Relaxed point defects in SrCdO2 (Pnma)

Each is one defect in a periodic cell, named by the atoms that it adds and removes. Nearby atoms may have rearranged, and its site needn't be the most stable one. Unless it was free, the lattice is the bulk crystal's, which may come from another functional.

One Cd vacancy (Cd23O48Sr24, net moment 1.3 μB), relaxed in r2SCAN:
95
Lattice="11.9458 0 0 -5.9729 10.3754 0 11.9458 -10.3754 11.7078" pbc="T T T"
O 7.437 2.735 0.029
O 1.464 9.37 0.029
O 4.429 0.865 0.066
O 10.59 0.865 0.148
O -1.54 4.314 0.091
O 4.424 4.343 0.08
O -1.549 7.762 0.08
O 4.433 7.79 0.091
Cd 9.458 -0.775 1.148
Cd 9.458 2.504 1.148
Cd 3.557 -0.881 1.235
Cd 3.557 2.61 1.235
Cd -2.441 6.038 1.242
Cd 3.532 6.067 1.242
Sr 6.585 0.865 1.57
Sr 0.584 0.865 1.679
Sr 0.55 4.309 1.662
Sr 6.538 4.344 1.683
Sr 0.565 7.76 1.683
Sr 6.523 7.795 1.662
O 2.119 -0.882 2.946
O 5.094 -0.865 2.888
O 11.058 -0.864 2.907
O 2.119 2.611 2.946
O 5.094 2.594 2.888
O 11.058 2.594 2.907
O -0.894 6.028 2.924
O 5.078 6.077 2.924
O 8.097 -0.846 2.969
O 8.097 2.575 2.969
O 2.103 6.046 2.958
O 8.076 6.059 2.958
Sr 9.533 -2.583 4.162
Sr 15.498 -2.601 4.188
Sr 3.569 0.865 4.172
Sr 9.541 0.865 4.158
Sr 3.552 4.33 4.188
Sr 9.533 4.313 4.162
Cd 6.535 -0.875 4.583
Cd 12.508 -0.866 4.604
Cd 6.535 2.605 4.583
Cd 12.508 2.595 4.604
Cd 0.555 6.047 4.618
Cd 6.528 6.058 4.618
O 13.422 0.865 5.721
O 7.418 -2.596 5.772
O 13.387 -2.584 5.784
O 7.382 0.865 5.801
O 1.441 4.313 5.784
O 7.418 4.325 5.772
O 10.496 -4.326 5.949
O 16.469 -4.32 5.949
O 4.55 -0.877 5.898
O 10.477 -0.865 5.928
O 4.55 2.606 5.898
O 10.477 2.594 5.928
Cd 11.373 -6.064 7.109
Cd 17.356 -6.06 7.104
Cd 5.4 -2.582 7.109
Cd 11.383 -2.586 7.104
Cd 5.473 0.865 7.051
Cd 11.362 0.865 7.065
Sr 8.381 -4.341 7.536
Sr 14.354 -4.306 7.536
Sr 8.393 -0.891 7.528
Sr 8.393 2.621 7.528
Sr 14.358 -0.817 7.593
Sr 2.412 2.547 7.593
O 4.013 0.865 8.612
O 12.758 0.865 8.682
O 9.819 -6.059 8.777
O 12.811 -6.07 8.802
O 15.808 -6.047 8.754
O 18.795 -6.038 8.802
O 6.838 -2.577 8.802
O 9.835 -2.599 8.754
O 12.822 -2.608 8.802
O 15.792 -2.588 8.777
O 6.881 0.865 8.82
O 9.792 0.865 8.759
Sr 11.368 -4.333 10.047
Sr 17.341 -4.313 10.047
Sr 11.307 -7.818 10.067
Sr 17.465 -7.805 10.066
Sr 11.492 -0.841 10.066
Sr 17.28 -0.828 10.067
Cd 14.377 -6.063 10.459
Cd 20.325 -6.081 10.497
Cd 8.405 -2.583 10.459
Cd 14.352 -2.565 10.497
Cd 8.426 0.865 10.477
O 13.508 -7.791 11.626
O 13.477 -4.359 11.626
O 19.45 -4.287 11.626
O 7.535 -0.855 11.626
